Relaxed structures from a DFT study of Ru(dmpd) adsorbed on Ru(10-11)

They can include metastable forms and reference structures, such as a clean host or a free molecule. Learned potentials proposed many of the starting structures, and made any amorphous part.

A slab (C7H11Ru57), relaxed in rev-vdW-DF2 with the first 28 atoms held:
75
Lattice="9.7555 0 0 -4.8777 9.4871 0 0 0 25" pbc="T T F"
Ru 3.493 0 6
Ru 8.371 1.355 6
Ru 3.493 2.711 6
Ru -1.385 4.066 6
Ru 3.493 5.421 6
Ru -1.385 6.777 6
Ru 3.493 8.132 6
Ru 0.866 0 6.343
Ru 5.743 1.355 6.343
Ru 0.866 2.711 6.343
Ru 5.744 4.066 6.343
Ru 0.866 5.421 6.343
Ru 5.744 6.777 6.343
Ru 0.866 8.132 6.343
Ru 7.241 0 8.058
Ru 2.363 1.355 8.058
Ru 7.241 2.711 8.058
Ru 2.363 4.066 8.058
Ru -2.515 5.421 8.058
Ru 2.363 6.777 8.058
Ru -2.515 8.132 8.058
Ru 4.614 0 8.401
Ru -0.264 1.355 8.401
Ru 4.614 2.711 8.401
Ru -0.264 4.066 8.401
Ru 4.614 5.421 8.401
Ru -0.264 6.777 8.401
Ru 4.614 8.132 8.401
Ru 1.223 2.724 10.131
Ru 1.244 5.438 10.093
Ru 1.213 8.138 10.14
Ru -3.631 9.474 10.12
Ru 6.095 1.378 10.166
Ru 6.106 4.067 10.166
Ru 6.092 6.758 10.15
Ru 3.444 1.386 10.515
Ru 8.359 2.713 10.488
Ru 3.45 4.082 10.527
Ru -1.396 5.435 10.467
Ru 3.475 6.787 10.478
Ru -1.411 8.14 10.484
Ru 3.464 9.482 10.457
Ru 5.032 0.02 12.139
Ru 0.101 1.193 12.135
Ru 4.998 2.696 12.146
Ru 0.161 6.785 12.128
Ru 5.021 8.128 12.1
Ru 0.113 4.221 12.156
Ru 5.041 5.412 12.205
Ru -2.499 6.767 12.417
Ru 2.331 8.178 12.411
Ru -2.506 9.434 12.434
Ru 7.247 1.348 12.509
Ru 7.276 4.084 12.504
Ru 2.286 2.683 12.604
Ru 2.379 5.467 12.56
Ru -0.541 2.679 13.808
H 4.85 5.189 14.176
C 3.829 5.706 14.181
H 4.022 3.142 14.622
C 2.956 3.421 14.622
C 2.729 4.877 14.64
H 3.91 6.709 14.608
H 2.088 0.185 14.802
H 3.726 0.934 14.882
C 2.076 2.362 14.99
C 2.694 1.006 15.255
H 0.705 5.294 15.364
C 0.694 2.523 15.482
C 1.752 5.529 15.6
H 1.852 6.622 15.551
H 0.332 1.623 16.007
H 0.494 3.425 16.072
H 2.699 0.795 16.341
H 1.962 5.205 16.636

A slab (C7H11Ru57), relaxed in rev-vdW-DF2 with the first 28 atoms held:
75
Lattice="9.7555 0 0 -4.8777 9.4871 0 0 0 25" pbc="T T F"
Ru 3.493 0 6
Ru 8.371 1.355 6
Ru 3.493 2.711 6
Ru -1.385 4.066 6
Ru 3.493 5.421 6
Ru -1.385 6.777 6
Ru 3.493 8.132 6
Ru 0.866 0 6.343
Ru 5.743 1.355 6.343
Ru 0.866 2.711 6.343
Ru 5.744 4.066 6.343
Ru 0.866 5.421 6.343
Ru 5.744 6.777 6.343
Ru 0.866 8.132 6.343
Ru 7.241 0 8.058
Ru 2.363 1.355 8.058
Ru 7.241 2.711 8.058
Ru 2.363 4.066 8.058
Ru -2.515 5.421 8.058
Ru 2.363 6.777 8.058
Ru -2.515 8.132 8.058
Ru 4.614 0 8.401
Ru -0.264 1.355 8.401
Ru 4.614 2.711 8.401
Ru -0.264 4.066 8.401
Ru 4.614 5.421 8.401
Ru -0.264 6.777 8.401
Ru 4.614 8.132 8.401
Ru 6.102 1.362 10.129
Ru 1.208 2.715 10.15
Ru 1.252 5.421 10.129
Ru 6.113 6.785 10.146
Ru 6.094 4.078 10.154
Ru 1.236 8.136 10.166
Ru -3.66 9.479 10.158
Ru 3.47 1.363 10.477
Ru 8.342 2.711 10.488
Ru 3.469 4.065 10.492
Ru -1.394 5.422 10.471
Ru 3.484 6.769 10.471
Ru -1.394 8.132 10.492
Ru 3.455 9.479 10.497
Ru 0.107 1.362 12.147
Ru 5.005 2.715 12.142
Ru 0.135 4.081 12.129
Ru 5.033 5.411 12.122
Ru 5.031 8.137 12.134
Ru 4.963 0.012 12.185
Ru 0.134 6.74 12.155
Ru 7.193 1.378 12.418
Ru 2.326 2.72 12.421
Ru 7.229 4.067 12.425
Ru 2.334 0.127 12.487
Ru 2.381 5.415 12.458
Ru -2.496 6.743 12.505
Ru 2.373 8.158 12.57
Ru -1.094 8.118 13.936
C 2.964 6.977 14.277
H 2.702 5.879 14.425
H 4.014 7.136 14.552
C 1.971 7.912 14.779
H 0.687 6.217 15.099
C 0.675 7.314 15.146
H 6.75 0.556 15.253
H 3.503 9.352 15.286
C 2.45 9.144 15.52
H 4.694 0.505 15.584
C -0.851 9.171 15.852
C -0.392 7.824 15.957
H -1.21 5.832 16.263
H -1.739 9.459 16.417
H 2.349 8.998 16.611
C -1.216 6.824 16.738
H -2.259 7.154 16.845
H -0.793 6.713 17.751

A slab (C7H11Ru57), relaxed in rev-vdW-DF2 with the first 28 atoms held:
75
Lattice="9.7555 0 0 -4.8777 9.4871 0 0 0 25" pbc="T T F"
Ru 3.493 0 6
Ru 8.371 1.355 6
Ru 3.493 2.711 6
Ru -1.385 4.066 6
Ru 3.493 5.421 6
Ru -1.385 6.777 6
Ru 3.493 8.132 6
Ru 0.866 0 6.343
Ru 5.743 1.355 6.343
Ru 0.866 2.711 6.343
Ru 5.744 4.066 6.343
Ru 0.866 5.421 6.343
Ru 5.744 6.777 6.343
Ru 0.866 8.132 6.343
Ru 7.241 0 8.058
Ru 2.363 1.355 8.058
Ru 7.241 2.711 8.058
Ru 2.363 4.066 8.058
Ru -2.515 5.421 8.058
Ru 2.363 6.777 8.058
Ru -2.515 8.132 8.058
Ru 4.614 0 8.401
Ru -0.264 1.355 8.401
Ru 4.614 2.711 8.401
Ru -0.264 4.066 8.401
Ru 4.614 5.421 8.401
Ru -0.264 6.777 8.401
Ru 4.614 8.132 8.401
Ru 1.22 0.007 10.145
Ru 6.118 1.37 10.12
Ru 6.084 4.079 10.145
Ru 1.233 5.415 10.124
Ru 1.226 8.137 10.145
Ru 1.206 2.704 10.157
Ru 6.1 6.795 10.173
Ru 3.465 1.356 10.481
Ru 8.355 2.711 10.485
Ru 3.465 4.069 10.492
Ru -1.409 5.426 10.476
Ru 3.471 6.794 10.499
Ru -1.407 8.14 10.485
Ru 3.477 9.486 10.508
Ru 4.995 0.118 12.147
Ru 5.008 2.719 12.128
Ru 0.132 4.066 12.13
Ru 5.015 5.432 12.144
Ru 0.139 1.376 12.174
Ru 0.121 6.677 12.169
Ru 5.008 8.124 12.18
Ru 7.213 1.393 12.419
Ru 2.36 2.761 12.422
Ru 7.208 4.074 12.421
Ru 2.352 5.404 12.43
Ru -2.489 6.691 12.487
Ru 2.282 8.142 12.46
Ru 2.423 0.043 12.596
Ru -0.608 8.094 13.913
C 0.671 0.018 13.994
H 0.013 0.922 14.197
H 4.909 8.575 14.173
C 1.938 0.04 14.746
H 1.754 2.167 15.06
H -3.193 7.406 15.061
C -2.457 8.212 15.194
C 2.271 1.302 15.512
H 3.344 1.531 15.515
H 4.756 0.203 15.918
H -1.946 5.757 15.978
C -1.327 7.838 15.987
C -0.123 8.6 15.972
H 0.76 8.163 16.443
H 1.935 1.212 16.561
H -0.291 6.033 16.584
C -1.311 6.442 16.559
H -1.691 6.463 17.595

A slab (C7H11Ru57), relaxed in rev-vdW-DF2 with the first 28 atoms held:
75
Lattice="9.7555 0 0 -4.8777 9.4871 0 0 0 25" pbc="T T F"
Ru 3.493 0 6
Ru 8.371 1.355 6
Ru 3.493 2.711 6
Ru -1.385 4.066 6
Ru 3.493 5.421 6
Ru -1.385 6.777 6
Ru 3.493 8.132 6
Ru 0.866 0 6.343
Ru 5.743 1.355 6.343
Ru 0.866 2.711 6.343
Ru 5.744 4.066 6.343
Ru 0.866 5.421 6.343
Ru 5.744 6.777 6.343
Ru 0.866 8.132 6.343
Ru 7.241 0 8.058
Ru 2.363 1.355 8.058
Ru 7.241 2.711 8.058
Ru 2.363 4.066 8.058
Ru -2.515 5.421 8.058
Ru 2.363 6.777 8.058
Ru -2.515 8.132 8.058
Ru 4.614 0 8.401
Ru -0.264 1.355 8.401
Ru 4.614 2.711 8.401
Ru -0.264 4.066 8.401
Ru 4.614 5.421 8.401
Ru -0.264 6.777 8.401
Ru 4.614 8.132 8.401
Ru 6.114 1.354 10.113
Ru 6.101 4.073 10.121
Ru 6.119 6.788 10.119
Ru 1.211 8.129 10.149
Ru 1.211 0.018 10.153
Ru 1.23 2.728 10.173
Ru 1.234 5.415 10.166
Ru 8.346 0.008 10.482
Ru 3.472 1.358 10.474
Ru 8.345 2.736 10.512
Ru 3.486 4.069 10.492
Ru -1.403 5.417 10.495
Ru 3.474 6.788 10.47
Ru -1.416 8.139 10.486
Ru 0.146 1.358 12.142
Ru 0.154 6.79 12.129
Ru 5.01 8.14 12.134
Ru 0.127 9.484 12.123
Ru 4.989 2.601 12.167
Ru 0.086 4.079 12.199
Ru 4.984 5.513 12.167
Ru 2.335 0.015 12.423
Ru 7.23 1.317 12.412
Ru -2.53 6.812 12.424
Ru 2.341 8.133 12.418
Ru 2.407 2.681 12.516
Ru 2.395 5.48 12.497
Ru 7.2 4.031 12.585
Ru 4.114 4.098 13.892
C -0.185 4.149 14.349
C -1.611 4.49 14.558
H 7.736 2.408 14.741
H 0.087 3.138 14.691
C 7.231 3.389 14.735
H -2.851 6.313 14.739
H -1.072 6.569 14.73
H 0.51 4.894 14.761
H 5.793 1.157 15.066
C -1.877 5.891 15.065
C 5.913 3.31 15.358
C 5.537 1.919 15.819
C 5.08 4.381 15.781
H 5.432 5.413 15.787
H 4.464 1.832 16.04
H -1.883 5.921 16.172
H 4.329 4.145 16.545
H 6.098 1.684 16.742
